Relaxed structures from a DFT study of Co(CO)3(NO) adsorbed on amorphous SiO2 with 4.1 OH per nm²

They can include metastable forms and reference structures, such as a clean host or a free molecule. Learned potentials proposed many of the starting structures, and made any amorphous part.

A slab (C3CoH12NO64Si29), relaxed in r2SCAN+rVV10 with the first 34 atoms held:
110
Lattice="12.0481 0 0 -0.1842 12.0409 0 0 0 32" pbc="T T F"
H 6.495 8.504 5
H 1.397 2.37 5.221
H 5.891 4.253 5.189
H 11.44 11.547 5.236
O 0.269 11.591 5.618
O 0.771 2.226 5.933
O 8.161 3.645 6.092
H 10.633 4.226 6.212
Si 6.606 3.958 6.436
Si 6.571 8.685 6.449
Si 0.771 0.764 6.654
O 7.192 10.182 6.744
H 2.94 4.14 6.884
Si 9.444 3.98 7.027
O 5.941 2.668 7.147
O 7.549 7.546 7.092
O 5.076 8.57 7.086
O 2.237 0.405 7.21
O 6.488 5.182 7.481
O 9.145 0.083 7.704
O 11.695 0.874 7.784
O 9.067 5.368 7.81
O 3.884 10.753 7.875
O 9.703 2.679 7.951
Si 7.654 6.183 7.968
Si 7.948 10.878 8
Si 3.326 0.06 8.346
Si 10.2 1.178 8.301
Si 4.285 9.267 8.312
O 8.806 9.659 8.647
O 2.967 8.441 8.835
O 6.863 11.426 9.101
O 5.329 9.28 9.562
O 2.308 11.819 9.685
Si 3.015 4.296 8.332
O 3.012 5.892 8.469
O 4.473 1.163 8.662
Si 5.369 2.514 8.67
O 4.385 3.745 8.983
O 1.807 3.599 9.163
O 7.318 6.417 9.536
Si 2.849 7.023 9.578
O 6.531 2.625 9.813
O 10.361 1.093 9.901
Si 9.199 9.468 10.212
O 1.407 6.79 10.29
O 10.692 9.984 10.473
O 11.735 3.273 10.571
O 4.127 7.039 10.588
Si 1.302 3.313 10.677
O 8.999 7.955 10.713
Si 7.114 11.489 10.706
O 9.055 3.179 10.771
Si 10.458 2.352 10.922
Si 4.959 8.41 10.915
O 7.98 0.86 11.018
Si 7.623 2.431 11.003
Si 7.65 7.082 10.964
Si 2.018 0.287 11.141
O 8.186 10.359 11.102
O 1.958 1.921 11.224
O 0.345 11.778 11.36
O 6.404 7.999 11.491
O 1.695 4.575 11.656
O 5.879 11.337 11.741
Si 1.179 6.125 11.757
Si 11.451 10.551 11.779
O 4.936 4.454 11.941
O 3.974 9.268 11.858
O 7.923 6.052 12.176
O 0.26 9.285 12.304
O 2.779 11.64 12.265
O 10.718 1.801 12.41
O 11.716 6.148 12.361
O 7.173 2.74 12.528
O 1.975 7.166 12.735
O 10.4 11.178 12.86
Si 3.373 10.294 12.96
N 4.722 4.567 13.064
Si 1.179 8.463 13.359
Si 5.956 11.29 13.395
Si 10.328 0.637 13.465
H 8.025 10.453 13.607
Si 8.227 6.49 13.726
O 9.689 7.223 13.729
O 8.766 0.866 13.793
Si 11.179 6.64 13.837
Si 7.44 1.825 13.87
O 2.27 9.525 13.872
O 7.121 10.261 13.882
O 4.57 10.698 13.945
O 6.247 0.742 13.973
H 7.025 8.376 14.139
O 7.095 7.431 14.355
O 0.143 7.788 14.413
Co 4.194 4.822 14.599
O 8.346 5.155 14.651
O 11.262 0.715 14.779
C 2.554 4.259 14.837
O 11.074 5.374 14.858
H 7.652 3.699 15.022
O 1.469 3.894 14.973
H 11.85 4.817 14.996
H 9.258 5.004 14.958
C 4.158 6.553 15.034
O 7.473 2.747 15.17
O 4.109 7.659 15.302
H 11.12 1.416 15.416
C 4.98 4.171 16.084
O 5.401 3.798 17.073

A slab (C3CoH12NO64Si29), relaxed in r2SCAN+rVV10 with the first 34 atoms held:
110
Lattice="12.0481 0 0 -0.1842 12.0409 0 0 0 32" pbc="T T F"
H 6.495 8.504 5
H 1.397 2.37 5.221
H 5.891 4.253 5.189
H 11.44 11.547 5.236
O 0.269 11.591 5.618
O 0.771 2.226 5.933
O 8.161 3.645 6.092
H 10.633 4.226 6.212
Si 6.606 3.958 6.436
Si 6.571 8.685 6.449
Si 0.771 0.764 6.654
O 7.192 10.182 6.744
H 2.94 4.14 6.884
Si 9.444 3.98 7.027
O 5.941 2.668 7.147
O 7.549 7.546 7.092
O 5.076 8.57 7.086
O 2.237 0.405 7.21
O 6.488 5.182 7.481
O 9.145 0.083 7.704
O 11.695 0.874 7.784
O 9.067 5.368 7.81
O 3.884 10.753 7.875
O 9.703 2.679 7.951
Si 7.654 6.183 7.968
Si 7.948 10.878 8
Si 3.326 0.06 8.346
Si 10.2 1.178 8.301
Si 4.285 9.267 8.312
O 8.806 9.659 8.647
O 2.967 8.441 8.835
O 6.863 11.426 9.101
O 5.329 9.28 9.562
O 2.308 11.819 9.685
Si 3.016 4.294 8.33
O 3.009 5.89 8.469
O 4.472 1.164 8.662
Si 5.369 2.514 8.671
O 4.387 3.747 8.982
O 1.809 3.59 9.155
O 7.318 6.416 9.536
Si 2.846 7.023 9.576
O 6.531 2.623 9.814
O 10.364 1.096 9.9
Si 9.195 9.469 10.214
O 1.403 6.793 10.286
O 10.684 9.992 10.484
O 11.735 3.28 10.562
O 4.125 7.038 10.586
Si 1.302 3.312 10.671
O 8.997 7.955 10.714
Si 7.112 11.49 10.706
O 9.053 3.181 10.769
Si 10.459 2.36 10.916
Si 4.958 8.407 10.914
O 7.985 0.859 11.012
Si 7.623 2.429 11.003
Si 7.651 7.08 10.966
Si 2.015 0.285 11.141
O 8.178 10.355 11.105
O 1.954 1.918 11.223
O 0.343 11.775 11.366
O 6.402 7.994 11.492
O 1.702 4.576 11.643
O 5.875 11.343 11.739
Si 1.18 6.122 11.751
Si 11.444 10.554 11.792
O 4.982 4.47 11.904
O 3.973 9.265 11.858
O 7.928 6.049 12.175
O 0.245 9.285 12.319
O 2.776 11.637 12.266
O 10.726 1.813 12.404
O 11.719 6.137 12.36
O 7.174 2.73 12.529
O 1.974 7.166 12.727
O 10.399 11.187 12.879
N 4.751 4.555 13.027
Si 3.37 10.289 12.959
Si 1.176 8.455 13.36
Si 5.953 11.287 13.392
Si 10.329 0.664 13.462
H 8.01 10.423 13.533
Si 8.233 6.477 13.729
O 9.694 7.213 13.735
O 8.761 0.85 13.783
Si 11.183 6.62 13.84
Si 7.439 1.817 13.873
O 2.265 9.521 13.871
O 7.121 10.254 13.867
O 4.568 10.693 13.944
O 6.244 0.734 13.979
H 7.02 8.357 14.135
O 7.099 7.416 14.361
O 0.145 7.773 14.416
Co 4.19 4.772 14.555
O 8.353 5.138 14.646
O 11.274 0.93 14.747
C 2.541 4.204 14.727
O 1.454 3.838 14.815
H 11.799 4.724 14.927
H 9.269 4.977 14.939
O 11.071 5.353 14.853
H 7.658 3.685 15.032
C 4.137 6.492 15.026
O 7.46 2.736 15.174
O 4.076 7.594 15.311
H 11.191 0.37 15.52
C 4.921 4.074 16.046
O 5.3 3.667 17.039

A slab (C3CoH12NO64Si29), relaxed in r2SCAN+rVV10 with the first 34 atoms held:
110
Lattice="12.0481 0 0 -0.1842 12.0409 0 0 0 32" pbc="T T F"
H 6.495 8.504 5
H 1.397 2.37 5.221
H 5.891 4.253 5.189
H 11.44 11.547 5.236
O 0.269 11.591 5.618
O 0.771 2.226 5.933
O 8.161 3.645 6.092
H 10.633 4.226 6.212
Si 6.606 3.958 6.436
Si 6.571 8.685 6.449
Si 0.771 0.764 6.654
O 7.192 10.182 6.744
H 2.94 4.14 6.884
Si 9.444 3.98 7.027
O 5.941 2.668 7.147
O 7.549 7.546 7.092
O 5.076 8.57 7.086
O 2.237 0.405 7.21
O 6.488 5.182 7.481
O 9.145 0.083 7.704
O 11.695 0.874 7.784
O 9.067 5.368 7.81
O 3.884 10.753 7.875
O 9.703 2.679 7.951
Si 7.654 6.183 7.968
Si 7.948 10.878 8
Si 3.326 0.06 8.346
Si 10.2 1.178 8.301
Si 4.285 9.267 8.312
O 8.806 9.659 8.647
O 2.967 8.441 8.835
O 6.863 11.426 9.101
O 5.329 9.28 9.562
O 2.308 11.819 9.685
Si 3.014 4.296 8.332
O 3.012 5.892 8.468
O 4.473 1.163 8.662
Si 5.369 2.514 8.67
O 4.384 3.745 8.983
O 1.806 3.599 9.162
O 7.319 6.417 9.536
Si 2.849 7.023 9.577
O 6.531 2.627 9.812
O 10.363 1.093 9.901
Si 9.199 9.469 10.212
O 1.408 6.789 10.29
O 10.692 9.986 10.472
O 11.735 3.273 10.574
O 4.127 7.039 10.588
Si 1.302 3.313 10.677
O 8.999 7.955 10.713
Si 7.114 11.489 10.706
O 9.055 3.179 10.773
Si 10.458 2.351 10.924
Si 4.959 8.41 10.915
O 7.98 0.861 11.014
Si 7.623 2.431 11.002
Si 7.651 7.083 10.964
Si 2.019 0.286 11.141
O 8.186 10.359 11.102
O 1.959 1.92 11.224
O 0.348 11.775 11.363
O 6.404 7.998 11.491
O 1.697 4.575 11.656
O 5.88 11.338 11.742
Si 1.18 6.124 11.757
Si 11.452 10.549 11.78
O 4.943 4.455 11.929
O 3.975 9.268 11.859
O 7.924 6.052 12.176
O 0.256 9.28 12.304
O 2.782 11.641 12.265
O 10.717 1.799 12.412
O 11.717 6.146 12.361
O 7.17 2.738 12.527
O 1.976 7.166 12.733
O 10.403 11.176 12.862
Si 3.373 10.293 12.96
N 4.725 4.562 13.053
Si 1.179 8.461 13.358
Si 5.955 11.291 13.397
Si 10.324 0.634 13.465
H 8.024 10.459 13.615
Si 8.228 6.491 13.727
O 9.691 7.221 13.731
O 8.76 0.857 13.785
Si 11.181 6.636 13.838
Si 7.439 1.823 13.868
O 2.268 9.526 13.87
O 7.12 10.262 13.885
O 4.57 10.697 13.946
O 6.242 0.744 13.975
H 7.026 8.376 14.139
O 7.096 7.432 14.355
O 0.145 7.784 14.414
Co 4.192 4.808 14.586
O 8.346 5.155 14.651
O 11.249 0.716 14.786
C 2.551 4.239 14.814
O 1.466 3.872 14.942
O 11.076 5.369 14.857
H 7.656 3.697 15.019
H 11.848 4.806 14.986
H 9.257 5.002 14.957
C 4.148 6.536 15.03
O 7.483 2.744 15.168
O 4.096 7.64 15.304
H 11.082 1.402 15.434
C 4.972 4.15 16.071
O 5.39 3.774 17.06

A slab (C3CoH12NO64Si29), relaxed in r2SCAN+rVV10 with the first 34 atoms held:
110
Lattice="12.0481 0 0 -0.1842 12.0409 0 0 0 32" pbc="T T F"
H 6.495 8.504 5
H 1.397 2.37 5.221
H 5.891 4.253 5.189
H 11.44 11.547 5.236
O 0.269 11.591 5.618
O 0.771 2.226 5.933
O 8.161 3.645 6.092
H 10.633 4.226 6.212
Si 6.606 3.958 6.436
Si 6.571 8.685 6.449
Si 0.771 0.764 6.654
O 7.192 10.182 6.744
H 2.94 4.14 6.884
Si 9.444 3.98 7.027
O 5.941 2.668 7.147
O 7.549 7.546 7.092
O 5.076 8.57 7.086
O 2.237 0.405 7.21
O 6.488 5.182 7.481
O 9.145 0.083 7.704
O 11.695 0.874 7.784
O 9.067 5.368 7.81
O 3.884 10.753 7.875
O 9.703 2.679 7.951
Si 7.654 6.183 7.968
Si 7.948 10.878 8
Si 3.326 0.06 8.346
Si 10.2 1.178 8.301
Si 4.285 9.267 8.312
O 8.806 9.659 8.647
O 2.967 8.441 8.835
O 6.863 11.426 9.101
O 5.329 9.28 9.562
O 2.308 11.819 9.685
Si 3.014 4.296 8.333
O 2.997 5.892 8.469
O 4.471 1.166 8.662
Si 5.368 2.517 8.672
O 4.387 3.751 8.985
O 1.81 3.594 9.167
O 7.308 6.423 9.53
Si 2.847 7.024 9.58
O 6.526 2.624 9.821
O 10.353 1.09 9.9
Si 9.199 9.464 10.212
O 1.412 6.798 10.306
O 10.692 9.977 10.482
O 11.731 3.27 10.555
O 4.132 7.036 10.578
Si 1.298 3.311 10.679
O 8.994 7.952 10.711
Si 7.114 11.485 10.704
O 9.049 3.174 10.782
Si 10.456 2.352 10.919
Si 4.96 8.405 10.913
O 7.973 0.856 11.024
Si 7.616 2.427 11.013
Si 7.646 7.077 10.959
Si 2.015 0.286 11.141
O 8.19 10.359 11.104
O 1.96 1.92 11.228
O 0.335 11.791 11.349
O 6.405 7.997 11.496
O 1.676 4.572 11.663
O 5.877 11.315 11.734
Si 1.17 6.122 11.766
Si 11.457 10.556 11.779
O 3.965 9.26 11.852
O 7.928 6.023 12.144
O 4.968 4.812 12.344
O 0.299 9.308 12.29
O 2.764 11.626 12.271
O 10.735 1.802 12.402
O 11.699 6.173 12.353
O 7.162 2.723 12.54
O 1.966 7.147 12.762
O 10.41 11.174 12.876
Si 3.373 10.283 12.961
C 4.584 4.62 13.4
Si 1.185 8.463 13.358
Si 5.968 11.251 13.386
Si 10.346 0.654 13.462
H 8.005 10.332 13.475
Si 8.234 6.414 13.702
O 9.663 7.207 13.71
O 8.784 0.865 13.797
Si 11.169 6.664 13.831
Si 7.441 1.799 13.876
O 2.289 9.504 13.892
O 7.127 10.207 13.856
O 4.578 10.673 13.942
O 6.267 0.696 13.971
H 6.962 8.226 14.153
O 7.07 7.289 14.376
O 0.107 7.837 14.401
O 8.422 5.049 14.569
O 11.304 0.904 14.74
H 9.324 4.943 14.921
O 11.111 5.406 14.866
Co 3.918 4.34 15.041
O 3.5 1.446 15.1
C 3.72 2.563 15.061
H 7.68 3.636 15.056
O 7.398 2.708 15.188
H 11.883 5.227 15.412
H 11.317 0.262 15.451
N 2.605 5.158 15.536
O 1.689 5.716 15.991
C 5.315 4.647 16.114
O 6.137 4.903 16.858
